Relaxed structures: P63/mmc Mg(0001) on Pnma PdGe(011)

15 cells of Mg(0001) on 3 of PdGe(011), with [1-210] along [11-1]; the film is strained by −0.7% and −2.0% in the plane and +0.8% along its normal. The learned potential PET-MAD placed the film on the substrate, for up to three pairs of terminations. DFT then relaxed up to 6 Å on each side of the interface, with the rest of the substrate held and the rest of the film rigid, and the same atoms of each slab alone.

The interface (Ge48Mg75Pd48), relaxed in r2SCAN+rVV10:
171
Lattice="5.7658 7.217 0 -11.5315 7.217 0 0 0 38.4" pbc="T T F"
Ge -4.769 4.028 7.516
Ge 0.997 4.028 7.516
Ge -9.634 7.635 7.519
Ge -3.868 7.635 7.519
Ge 1.898 7.635 7.519
Ge -4.769 11.245 7.516
Pd -2.907 2.593 8.377
Pd -5.736 6.201 8.37
Pd 0.03 6.201 8.37
Pd -8.673 9.81 8.377
Pd -2.907 9.81 8.377
Pd -5.736 13.418 8.37
Pd 0.079 1.876 8.613
Pd -8.72 5.485 8.619
Pd -2.955 5.485 8.619
Pd 2.811 5.485 8.619
Pd -5.687 9.093 8.613
Pd 0.079 9.093 8.613
Ge -1.06 4.018 9.304
Ge -7.582 7.627 9.302
Ge -1.816 7.627 9.302
Ge 3.95 7.627 9.302
Ge -6.826 11.235 9.304
Ge -1.06 11.235 9.304
Ge -4.666 5.673 10.507
Ge 1.099 5.673 10.507
Ge -9.748 9.282 10.508
Ge -3.982 9.282 10.508
Ge 1.784 9.282 10.508
Ge -4.666 12.89 10.507
Pd -0.046 0.582 11.302
Pd -2.835 4.191 11.305
Pd 2.931 4.191 11.305
Pd -5.812 7.799 11.302
Pd -0.046 7.799 11.302
Pd -2.835 11.408 11.305
Pd 0.007 3.562 11.635
Pd -8.654 7.171 11.634
Pd -2.888 7.171 11.634
Pd 2.877 7.171 11.634
Pd -5.758 10.779 11.635
Pd 0.007 10.779 11.635
Ge -1.818 2.083 12.456
Ge -6.83 5.692 12.456
Ge -1.065 5.692 12.456
Ge -7.584 9.3 12.456
Ge -1.818 9.3 12.456
Ge -6.83 12.909 12.456
Ge -3.957 3.776 13.54
Ge 1.805 3.8 13.539
Ge -10.446 7.397 13.526
Ge -4.688 7.374 13.538
Ge 1.069 7.388 13.542
Ge -3.954 10.991 13.526
Pd -8.614 5.912 14.334
Pd -5.795 9.516 14.347
Pd -0.014 2.302 14.368
Pd -2.843 5.894 14.363
Pd 2.894 5.93 14.402
Pd -0.029 9.511 14.362
Pd -5.722 12.497 14.649
Pd -5.731 5.268 14.7
Pd 0.02 5.26 14.708
Pd -8.685 8.883 14.704
Pd -2.914 8.86 14.681
Pd 2.844 8.894 14.687
Ge -6.867 7.392 15.519
Ge 4.731 7.406 15.503
Ge -7.595 11.029 15.468
Ge -1.824 11.01 15.514
Ge -1.775 3.78 15.57
Ge -1.074 7.385 15.565
Ge -4.684 9.069 16.594
Ge -3.891 12.723 16.623
Ge 1.079 1.895 16.678
Ge 1.724 5.436 16.689
Ge -3.913 5.454 16.654
Ge 1.005 9.061 16.651
Pd 2.882 7.563 17.269
Pd -5.799 11.252 17.261
Pd -5.799 4.026 17.4
Pd -2.843 7.622 17.456
Pd -8.585 7.67 17.531
Pd -0.041 3.989 17.679
Pd -5.694 6.93 17.735
Pd -2.964 3.243 17.773
Pd -8.673 10.568 17.757
Pd -3.019 10.558 17.797
Pd -5.608 14.114 17.81
Pd 0.024 6.944 17.93
Ge 3.938 5.554 18.438
Ge -6.705 9.18 18.42
Ge -1.099 1.747 18.465
Ge -7.607 5.498 18.482
Ge -1.929 5.466 18.545
Ge -1.069 9.212 18.493
Mg -4.156 8.646 19.693
Mg 2.015 7.766 19.832
Mg 1.252 2.418 19.85
Mg -5.322 11.533 19.909
Mg -4.967 3.486 20.028
Mg 0.197 5.289 20.317
Mg -9.254 6.79 20.252
Mg -1.967 3.121 20.528
Mg 5.029 7.194 20.528
Mg -2.31 10.962 20.521
Mg -6.127 6.339 20.568
Mg 3.105 4.695 20.737
Mg -3.209 5.909 20.753
Mg -0.985 8.022 20.758
Mg -7.203 9.186 20.932
Mg 2.041 9.419 22.826
Mg -4.139 10.363 22.822
Mg -5.18 13.237 22.941
Mg -0.6 1.762 23.033
Mg 1.32 4.107 22.994
Mg -4.821 5.058 23.05
Mg -7.918 5.601 23.031
Mg 3.261 6.604 23.043
Mg -9.12 8.455 22.993
Mg -1.714 4.674 23.105
Mg 0.258 6.985 23.12
Mg -2.883 7.586 23.102
Mg -0.968 9.949 23.096
Mg -5.925 7.936 23.188
Mg -7.105 10.925 23.221
Mg 1.103 2.375 25.65
Mg -1.972 2.856 25.65
Mg -5.047 3.337 25.65
Mg 3.025 4.781 25.65
Mg -0.05 5.262 25.65
Mg -3.125 5.743 25.65
Mg -6.2 6.224 25.65
Mg -9.275 6.705 25.65
Mg 4.947 7.186 25.65
Mg 1.872 7.667 25.65
Mg -1.203 8.149 25.65
Mg -4.278 8.63 25.65
Mg -7.353 9.111 25.65
Mg -2.356 11.035 25.65
Mg -5.432 11.516 25.65
Mg -0.573 1.743 28.262
Mg 1.349 4.149 28.262
Mg -1.726 4.63 28.262
Mg -4.801 5.111 28.262
Mg -7.876 5.592 28.262
Mg 3.271 6.554 28.262
Mg 0.196 7.035 28.262
Mg -2.879 7.516 28.262
Mg -5.954 7.998 28.262
Mg -9.029 8.479 28.262
Mg 2.118 9.441 28.262
Mg -0.957 9.922 28.262
Mg -4.032 10.403 28.262
Mg -7.107 10.884 28.262
Mg -5.185 13.29 28.262
Mg 1.103 2.373 30.895
Mg -1.973 2.855 30.895
Mg -5.048 3.336 30.895
Mg 3.024 4.779 30.895
Mg -0.051 5.26 30.895
Mg -3.126 5.741 30.895
Mg -6.201 6.223 30.895
Mg -9.276 6.704 30.895
Mg 4.946 7.185 30.895
Mg 1.871 7.666 30.895
Mg -1.204 8.147 30.895
Mg -4.279 8.628 30.895
Mg -7.354 9.109 30.895
Mg -2.357 11.034 30.895
Mg -5.432 11.515 30.895

The strained slab of P63/mmc Mg(0001) alone (Mg75), relaxed in r2SCAN+rVV10:
75
Lattice="5.7658 7.217 0 -11.5315 7.217 0 0 0 24" pbc="T T F"
Mg 1.056 2.363 6.763
Mg -2.018 2.845 6.758
Mg -5.092 3.326 6.762
Mg 2.979 4.768 6.759
Mg -0.095 5.249 6.76
Mg -3.17 5.732 6.762
Mg -6.245 6.212 6.757
Mg -9.322 6.693 6.76
Mg 4.901 7.173 6.758
Mg 1.826 7.655 6.762
Mg -1.249 8.137 6.761
Mg -4.321 8.618 6.761
Mg -7.4 9.098 6.766
Mg -2.402 11.023 6.757
Mg -5.476 11.504 6.76
Mg -0.622 1.737 9.392
Mg 1.3 4.143 9.394
Mg -1.775 4.623 9.393
Mg -4.851 5.105 9.393
Mg -7.925 5.585 9.391
Mg 3.223 6.548 9.393
Mg 0.147 7.03 9.391
Mg -2.928 7.51 9.393
Mg -6.003 7.992 9.391
Mg -9.078 8.473 9.395
Mg 2.069 9.434 9.393
Mg -1.006 9.916 9.393
Mg -4.081 10.397 9.393
Mg -7.156 10.878 9.39
Mg -5.234 13.284 9.393
Mg 1.061 2.361 11.998
Mg -2.014 2.842 11.998
Mg -5.089 3.323 11.998
Mg 2.983 4.767 11.998
Mg -0.092 5.248 11.998
Mg -3.167 5.729 11.998
Mg -6.243 6.21 11.998
Mg -9.318 6.691 11.998
Mg 4.905 7.172 11.998
Mg 1.829 7.653 11.998
Mg -1.246 8.135 11.998
Mg -4.321 8.616 11.998
Mg -7.396 9.097 11.998
Mg -2.399 11.021 11.998
Mg -5.474 11.503 11.998
Mg -0.615 1.729 14.61
Mg 1.307 4.135 14.61
Mg -1.768 4.616 14.61
Mg -4.843 5.097 14.61
Mg -7.918 5.578 14.61
Mg 3.229 6.54 14.61
Mg 0.154 7.021 14.61
Mg -2.921 7.503 14.61
Mg -5.996 7.984 14.61
Mg -9.071 8.465 14.61
Mg 2.076 9.427 14.61
Mg -0.999 9.908 14.61
Mg -4.074 10.389 14.61
Mg -7.149 10.871 14.61
Mg -5.228 13.276 14.61
Mg 1.06 2.36 17.243
Mg -2.015 2.841 17.243
Mg -5.09 3.322 17.243
Mg 2.982 4.765 17.243
Mg -0.093 5.246 17.243
Mg -3.168 5.728 17.243
Mg -6.243 6.209 17.243
Mg -9.318 6.69 17.243
Mg 4.904 7.171 17.243
Mg 1.829 7.652 17.243
Mg -1.246 8.133 17.243
Mg -4.321 8.614 17.243
Mg -7.396 9.095 17.243
Mg -2.399 11.02 17.243
Mg -5.474 11.501 17.243
